Relaxed structures: I4/mmm NbGa3(001) on Fm-3m MgO(100)

5 cells of NbGa3(001) on 8 of MgO(100), with [2-10] along [001]; the film is strained by −0.9% and −0.9% in the plane and +0.5% along its normal. The learned potential PET-MAD placed the film on the substrate, for up to three pairs of terminations. DFT then relaxed up to 6 Å on each side of the interface, with the rest of the substrate held and the rest of the film rigid, and the same atoms of each slab alone.

The interface (45 Ga, 72 Mg, 15 Nb and 72 O atoms), relaxed in r2SCAN+rVV10:
204
Lattice="5.9181 5.9181 0 -5.9181 5.9181 0 0 0 44.8" pbc="T T F"
O 1.477 1.479 7.048
O -1.482 4.438 7.048
O 1.477 4.438 7.048
O 4.436 4.438 7.048
O -1.482 7.397 7.048
O 1.477 7.398 7.048
O 4.436 7.397 7.048
O 1.477 10.357 7.048
Mg -0.003 2.959 7.064
Mg 2.956 2.959 7.064
Mg -2.962 5.918 7.064
Mg -0.003 5.918 7.064
Mg 2.956 5.918 7.064
Mg 5.915 5.918 7.064
Mg -0.003 8.877 7.064
Mg 2.956 8.877 7.064
Mg 1.477 1.479 9.152
O -0.003 2.958 9.171
O 2.956 2.959 9.171
Mg -1.482 4.439 9.152
Mg 1.477 4.439 9.152
Mg 4.436 4.439 9.152
O -2.962 5.918 9.171
O -0.003 5.918 9.171
O 2.956 5.918 9.171
O 5.915 5.918 9.171
Mg -1.482 7.397 9.152
Mg 1.477 7.397 9.152
Mg 4.436 7.397 9.152
O -0.003 8.877 9.171
O 2.956 8.877 9.171
Mg 1.477 10.357 9.152
Mg -0.002 2.959 11.246
Mg 2.957 2.959 11.246
Mg -2.961 5.918 11.246
Mg -0.002 5.918 11.246
Mg 2.957 5.918 11.246
Mg 5.916 5.918 11.246
Mg -0.002 8.877 11.246
Mg 2.957 8.877 11.246
O 1.478 1.479 11.264
O -1.481 4.438 11.264
O 1.478 4.438 11.264
O 4.437 4.438 11.264
O -1.481 7.397 11.264
O 1.478 7.397 11.264
O 4.437 7.397 11.264
O 1.478 10.356 11.264
O 0 0 13.347
Mg -1.48 1.48 13.347
Mg 1.48 1.48 13.347
O -2.959 2.959 13.347
O 0 2.959 13.347
O 2.959 2.959 13.347
Mg -4.439 4.439 13.347
Mg -1.48 4.439 13.347
Mg 1.479 4.439 13.347
Mg 4.439 4.439 13.347
O -2.959 5.918 13.347
O 0 5.918 13.347
O 2.959 5.918 13.347
Mg -1.48 7.398 13.347
Mg 1.479 7.398 13.347
O 0 8.877 13.347
Mg 0 0 15.439
O -1.48 1.48 15.439
O 1.48 1.48 15.439
Mg -2.959 2.959 15.439
Mg 0 2.959 15.439
Mg 2.959 2.959 15.439
O -4.439 4.439 15.439
O -1.48 4.439 15.439
O 1.479 4.439 15.439
O 4.439 4.439 15.439
Mg -2.959 5.918 15.439
Mg 0 5.918 15.439
Mg 2.959 5.918 15.439
O -1.48 7.398 15.439
O 1.479 7.398 15.439
Mg 0 8.877 15.439
O 0 0 17.531
Mg -1.48 1.48 17.531
Mg 1.48 1.48 17.531
O -2.959 2.959 17.531
O 0 2.959 17.531
O 2.959 2.959 17.531
Mg -4.439 4.439 17.531
Mg -1.48 4.439 17.531
Mg 1.479 4.439 17.531
Mg 4.439 4.439 17.531
O -2.959 5.918 17.531
O 0 5.918 17.531
O 2.959 5.918 17.531
Mg -1.48 7.398 17.531
Mg 1.479 7.398 17.531
O 0 8.877 17.531
Mg 0.001 0.004 19.63
O -1.478 1.483 19.628
O 1.48 1.481 19.628
Mg -2.962 2.962 19.626
Mg 0.003 2.96 19.63
O -4.442 4.442 19.629
O -1.48 4.441 19.634
O 1.481 4.438 19.63
O 4.438 4.439 19.633
Mg -2.963 5.921 19.631
Mg 0 5.918 19.628
Mg 2.959 5.92 19.627
O -1.482 7.396 19.631
O 1.478 7.398 19.622
Mg -2.96 8.875 19.632
Mg -0.003 8.876 19.627
O 0.007 0.016 21.733
Mg -1.475 1.488 21.725
Mg 1.478 1.484 21.736
O 0.014 2.956 21.736
Mg -1.479 4.44 21.726
Mg 1.486 4.438 21.733
Mg 4.438 4.44 21.725
O -2.972 5.929 21.741
O 0.008 5.922 21.725
O 2.956 5.93 21.718
Mg -1.484 7.39 21.736
Mg 1.476 7.4 21.711
O -2.966 8.865 21.743
O -0.003 8.867 21.721
O 2.946 8.879 21.715
Mg 1.469 10.365 21.728
O -1.494 1.499 23.807
Mg -2.971 2.998 23.792
O -1.483 4.43 23.787
O 1.505 4.465 23.829
Mg 0.009 5.882 23.821
Mg 2.998 5.933 23.802
O -1.467 7.366 23.848
Mg -0.04 8.874 23.809
O -1.476 10.356 23.786
O 1.453 10.355 23.818
Mg -0.018 2.953 23.857
Mg 2.95 2.978 23.864
Mg -5.912 5.911 23.852
Mg -2.95 5.924 23.86
O 1.477 7.412 23.873
O 1.474 1.494 23.976
Ga 1.423 7.53 26.154
Ga 0.174 4.018 26.634
Ga 4.906 6.322 26.613
Ga -3.3 5.144 26.679
Ga -2.137 8.766 26.69
Nb 1.39 1.615 26.88
Nb -2.142 2.771 27
Nb 2.53 5.164 26.994
Nb -0.97 6.412 26.964
Nb 0.254 9.909 26.974
Ga -0.38 2.201 29.031
Ga 1.97 3.399 29.035
Ga -1.561 4.585 29.044
Ga 4.355 4.586 29.044
Ga -5.106 5.769 29.026
Ga 0.801 5.787 29.022
Ga -2.749 6.962 29.029
Ga 3.154 6.95 29.025
Ga -0.363 8.135 29.023
Ga 1.986 9.302 29.028
Ga 1.394 1.626 31.234
Ga -2.159 2.809 31.231
Ga 2.579 5.179 31.23
Ga -0.971 6.359 31.228
Ga 0.21 9.909 31.229
Nb 0.211 3.991 31.28
Nb -3.341 5.18 31.28
Nb 4.949 6.36 31.281
Nb 1.393 7.543 31.284
Nb -2.159 8.726 31.28
Ga -0.381 2.22 33.481
Ga 1.985 3.402 33.481
Ga -1.565 4.586 33.481
Ga 4.354 4.588 33.481
Ga -5.116 5.769 33.481
Ga 0.803 5.771 33.481
Ga -2.748 6.955 33.481
Ga 3.169 6.953 33.481
Ga -0.382 8.137 33.481
Ga 1.986 9.322 33.481
Nb 1.394 1.624 35.587
Nb -2.157 2.808 35.587
Nb 2.577 5.175 35.587
Nb -0.974 6.358 35.587
Nb 0.21 9.909 35.587
Ga 0.21 3.991 35.787
Ga -3.341 5.175 35.787
Ga 4.945 6.359 35.787
Ga 1.394 7.542 35.787
Ga -2.157 8.726 35.787
Ga 1.985 3.408 37.943
Ga -1.566 4.591 37.943
Ga -5.117 5.775 37.943
Ga 3.169 6.958 37.943
Ga -0.382 8.142 37.943
Ga -0.388 2.223 37.964
Ga 4.347 4.59 37.964
Ga 0.796 5.774 37.964
Ga -2.755 6.958 37.964
Ga 1.98 9.325 37.964

The strained slab of I4/mmm NbGa3(001) alone (45 Ga and 15 Nb atoms), relaxed in r2SCAN+rVV10:
60
Lattice="5.9181 5.9181 0 -5.9181 5.9181 0 0 0 25.6" pbc="T T F"
Ga 0.196 4.011 6.975
Ga -3.355 5.194 6.974
Ga 4.93 6.378 6.974
Ga 1.379 7.562 6.975
Ga -2.171 8.745 6.975
Nb 1.379 1.644 7.478
Nb -2.171 2.828 7.478
Nb 2.563 5.195 7.478
Nb -0.988 6.378 7.478
Nb 0.196 9.93 7.478
Ga -0.396 2.236 9.534
Ga 1.971 3.42 9.534
Ga -1.579 4.603 9.534
Ga 4.339 4.604 9.534
Ga -5.13 5.787 9.534
Ga 0.788 5.787 9.534
Ga -2.763 6.971 9.534
Ga 3.155 6.971 9.534
Ga -0.396 8.154 9.534
Ga 1.971 9.338 9.534
Ga 1.379 1.644 11.714
Ga -2.172 2.828 11.714
Ga 2.563 5.195 11.714
Ga -0.988 6.378 11.714
Ga 0.196 9.929 11.714
Nb 0.196 4.011 11.792
Nb -3.355 5.195 11.791
Nb 4.93 6.378 11.791
Nb 1.379 7.562 11.792
Nb -2.172 8.746 11.792
Ga -0.396 2.239 13.981
Ga 1.971 3.421 13.982
Ga -1.58 4.604 13.982
Ga 4.339 4.606 13.981
Ga -5.131 5.788 13.982
Ga 0.788 5.789 13.981
Ga -2.763 6.973 13.981
Ga 3.154 6.971 13.982
Ga -0.397 8.155 13.982
Ga 1.971 9.34 13.981
Nb 1.379 1.642 16.088
Nb -2.172 2.826 16.088
Nb 2.562 5.193 16.088
Nb -0.989 6.377 16.088
Nb 0.195 9.928 16.088
Ga 0.195 4.01 16.288
Ga -3.356 5.193 16.288
Ga 4.93 6.377 16.288
Ga 1.379 7.561 16.288
Ga -2.172 8.744 16.288
Ga 1.97 3.426 18.444
Ga -1.581 4.609 18.444
Ga -5.132 5.793 18.444
Ga 3.154 6.977 18.444
Ga -0.397 8.16 18.444
Ga -0.403 2.241 18.465
Ga 4.332 4.609 18.465
Ga 0.781 5.792 18.465
Ga -2.77 6.976 18.465
Ga 1.965 9.343 18.465

The interface (45 Ga, 72 Mg, 15 Nb and 72 O atoms), relaxed in r2SCAN+rVV10:
204
Lattice="5.9181 5.9181 0 -5.9181 5.9181 0 0 0 44.8" pbc="T T F"
O 1.477 1.479 6.75
Mg -0.003 2.959 6.766
Mg 2.956 2.959 6.766
O -1.482 4.438 6.75
O 1.477 4.438 6.75
O 4.436 4.438 6.75
Mg -2.962 5.918 6.766
Mg -0.003 5.918 6.766
Mg 2.956 5.918 6.766
Mg 5.915 5.918 6.766
O -1.482 7.397 6.75
O 1.477 7.398 6.75
O 4.436 7.397 6.75
Mg -0.003 8.877 6.766
Mg 2.956 8.877 6.766
O 1.477 10.357 6.75
Mg 1.477 1.479 8.854
O -0.003 2.958 8.873
O 2.956 2.959 8.873
Mg -1.482 4.439 8.854
Mg 1.477 4.439 8.854
Mg 4.436 4.439 8.854
O -2.962 5.918 8.873
O -0.003 5.918 8.873
O 2.956 5.918 8.873
O 5.915 5.918 8.873
Mg -1.482 7.397 8.854
Mg 1.477 7.397 8.854
Mg 4.436 7.397 8.854
O -0.003 8.877 8.873
O 2.956 8.877 8.873
Mg 1.477 10.357 8.854
Mg -0.002 2.959 10.949
Mg 2.957 2.959 10.949
Mg -2.961 5.918 10.949
Mg -0.002 5.918 10.949
Mg 2.957 5.918 10.949
Mg 5.916 5.918 10.949
Mg -0.002 8.877 10.949
Mg 2.957 8.877 10.949
O 1.478 1.479 10.966
O -1.481 4.438 10.966
O 1.478 4.438 10.966
O 4.437 4.438 10.966
O -1.481 7.397 10.966
O 1.478 7.397 10.966
O 4.437 7.397 10.966
O 1.478 10.356 10.966
O 0 0 13.049
Mg -1.48 1.48 13.049
Mg 1.48 1.48 13.049
O -2.959 2.959 13.049
O 0 2.959 13.049
O 2.959 2.959 13.049
Mg -4.439 4.439 13.049
Mg -1.48 4.439 13.049
Mg 1.479 4.439 13.049
Mg 4.439 4.439 13.049
O -2.959 5.918 13.049
O 0 5.918 13.049
O 2.959 5.918 13.049
Mg -1.48 7.398 13.049
Mg 1.479 7.398 13.049
O 0 8.877 13.049
Mg 0 0 15.141
O -1.48 1.48 15.141
O 1.48 1.48 15.141
Mg -2.959 2.959 15.141
Mg 0 2.959 15.141
Mg 2.959 2.959 15.141
O -4.439 4.439 15.141
O -1.48 4.439 15.141
O 1.479 4.439 15.141
O 4.439 4.439 15.141
Mg -2.959 5.918 15.141
Mg 0 5.918 15.141
Mg 2.959 5.918 15.141
O -1.48 7.398 15.141
O 1.479 7.398 15.141
Mg 0 8.877 15.141
O 0 0 17.234
Mg -1.48 1.48 17.234
Mg 1.48 1.48 17.234
O -2.959 2.959 17.234
O 0 2.959 17.234
O 2.959 2.959 17.234
Mg -4.439 4.439 17.234
Mg -1.48 4.439 17.234
Mg 1.479 4.439 17.234
Mg 4.439 4.439 17.234
O -2.959 5.918 17.234
O 0 5.918 17.234
O 2.959 5.918 17.234
Mg -1.48 7.398 17.234
Mg 1.479 7.398 17.234
O 0 8.877 17.234
Mg 0 2.959 19.336
Mg 2.96 2.96 19.338
O -4.439 4.438 19.336
O -1.481 4.439 19.334
O 1.48 4.44 19.334
O 4.439 4.438 19.336
Mg -5.918 5.917 19.338
Mg -2.959 5.918 19.338
Mg 0 5.919 19.338
Mg 2.959 5.918 19.338
O -4.438 7.397 19.334
O -1.479 7.398 19.336
O 1.479 7.398 19.336
O 4.438 7.397 19.334
Mg 0 8.877 19.34
Mg 2.958 8.877 19.338
O 0 2.959 21.424
Mg -4.439 4.438 21.447
Mg -1.482 4.439 21.44
Mg 1.479 4.441 21.44
Mg 4.439 4.439 21.447
O -2.959 5.918 21.44
O -0.001 5.922 21.437
O 2.959 5.918 21.44
Mg -4.436 7.398 21.441
Mg -1.48 7.399 21.447
Mg 1.479 7.398 21.447
Mg 4.439 7.395 21.44
O -2.956 8.879 21.438
O 0 8.877 21.446
O 2.955 8.876 21.437
O 0.002 11.833 21.438
Mg 0.003 0.006 23.542
O -1.472 1.48 23.54
O 1.479 1.488 23.543
Mg -2.953 2.956 23.541
Mg -0.001 2.96 23.512
Mg 2.953 2.963 23.542
O -1.48 4.431 23.538
O 1.472 4.439 23.541
Mg -2.959 5.918 23.549
Mg -0.004 5.912 23.541
Mg 2.96 5.919 23.549
O -4.438 4.439 23.569
O 4.439 4.439 23.567
O -1.48 7.397 23.568
O 1.48 7.397 23.569
Mg 0 8.877 23.558
Ga 1.8 2.314 26.646
Ga 0.609 4.714 26.645
Ga -0.6 1.123 26.654
Ga -1.791 3.523 26.653
Ga -0.594 7.064 26.682
Ga 1.777 8.239 26.674
Ga -1.769 9.435 26.683
Ga 0.602 10.611 26.676
Ga -2.955 5.879 26.766
Ga 2.964 5.878 26.766
Ga 2.367 4.093 28.834
Ga -1.17 5.284 28.834
Ga -4.74 6.474 28.834
Ga 3.557 7.664 28.834
Ga 0.005 8.838 28.854
Nb 0.004 2.919 28.982
Nb -3.554 4.113 29.02
Nb 4.729 5.28 29.021
Nb 1.197 6.477 29.02
Nb -2.356 7.645 29.021
Ga -0.59 1.145 31.174
Ga 1.778 2.325 31.174
Ga -1.77 3.514 31.174
Ga 0.598 4.694 31.174
Ga -2.955 5.879 31.174
Ga 2.963 5.878 31.174
Ga -0.587 7.061 31.177
Ga 1.781 8.247 31.178
Ga -1.773 9.429 31.177
Ga 0.595 10.615 31.178
Nb 2.371 4.103 33.34
Nb -1.18 5.287 33.34
Nb -4.731 6.47 33.34
Nb 3.555 7.654 33.34
Nb 0.004 8.838 33.34
Ga 0.004 2.919 33.493
Ga -3.547 4.103 33.493
Ga 4.739 5.286 33.493
Ga 1.188 6.47 33.493
Ga -2.363 7.654 33.493
Ga -0.587 1.143 35.629
Ga 1.781 2.329 35.628
Ga -1.77 3.512 35.628
Ga 0.596 4.694 35.629
Ga -2.954 5.878 35.629
Ga 2.965 5.879 35.628
Ga -0.586 7.063 35.628
Ga 1.78 8.245 35.629
Ga -1.771 9.429 35.629
Ga 0.597 10.614 35.628
Nb 0.006 2.915 37.673
Nb -3.545 4.099 37.673
Nb 4.74 5.282 37.673
Nb 1.19 6.466 37.673
Nb -2.361 7.65 37.673
Ga 2.376 4.096 38.029
Ga -1.175 5.28 38.029
Ga -4.726 6.463 38.029
Ga 3.559 7.647 38.029
Ga 0.008 8.831 38.029

The strained slab of I4/mmm NbGa3(001) alone (45 Ga and 15 Nb atoms), relaxed in r2SCAN+rVV10:
60
Lattice="5.9181 5.9181 0 -5.9181 5.9181 0 0 0 25.6" pbc="T T F"
Ga -0.589 1.149 7.21
Ga 1.781 2.329 7.192
Ga -1.776 3.511 7.192
Ga 0.595 4.693 7.218
Ga -2.957 5.878 7.172
Ga 2.962 5.879 7.197
Ga -0.592 7.062 7.186
Ga 1.776 8.242 7.204
Ga -1.772 9.434 7.189
Ga 0.595 10.614 7.186
Ga -1.186 5.287 9.347
Ga -4.729 6.47 9.346
Ga 0 8.837 9.347
Ga 2.372 4.103 9.356
Ga 3.552 7.654 9.357
Nb 0.003 2.92 9.529
Nb -3.551 4.102 9.527
Nb 4.739 5.288 9.529
Nb 1.184 6.469 9.529
Nb -2.365 7.654 9.526
Ga -0.589 1.145 11.689
Ga 1.778 2.328 11.69
Ga -1.774 3.512 11.69
Ga 0.593 4.695 11.689
Ga -2.957 5.879 11.689
Ga 2.961 5.879 11.691
Ga -0.591 7.062 11.689
Ga 1.776 8.246 11.69
Ga -1.773 9.43 11.69
Ga 0.594 10.613 11.689
Nb 2.369 4.103 13.854
Nb -1.182 5.286 13.854
Nb -4.733 6.47 13.854
Nb 3.553 7.654 13.854
Nb 0.002 8.837 13.854
Ga 0.002 2.919 14.006
Ga -3.549 4.102 14.006
Ga 4.737 5.286 14.006
Ga 1.186 6.47 14.006
Ga -2.365 7.653 14.006
Ga -0.589 1.143 16.143
Ga 1.779 2.328 16.142
Ga -1.772 3.512 16.142
Ga 0.594 4.694 16.143
Ga -2.957 5.878 16.143
Ga 2.962 5.879 16.142
Ga -0.589 7.063 16.142
Ga 1.778 8.245 16.143
Ga -1.773 9.428 16.143
Ga 0.595 10.614 16.142
Nb 0.004 2.915 18.187
Nb -3.547 4.098 18.187
Nb 4.738 5.282 18.187
Nb 1.187 6.466 18.187
Nb -2.363 7.649 18.187
Ga 2.373 4.096 18.543
Ga -1.177 5.28 18.543
Ga -4.728 6.463 18.543
Ga 3.557 7.647 18.543
Ga 0.006 8.831 18.543
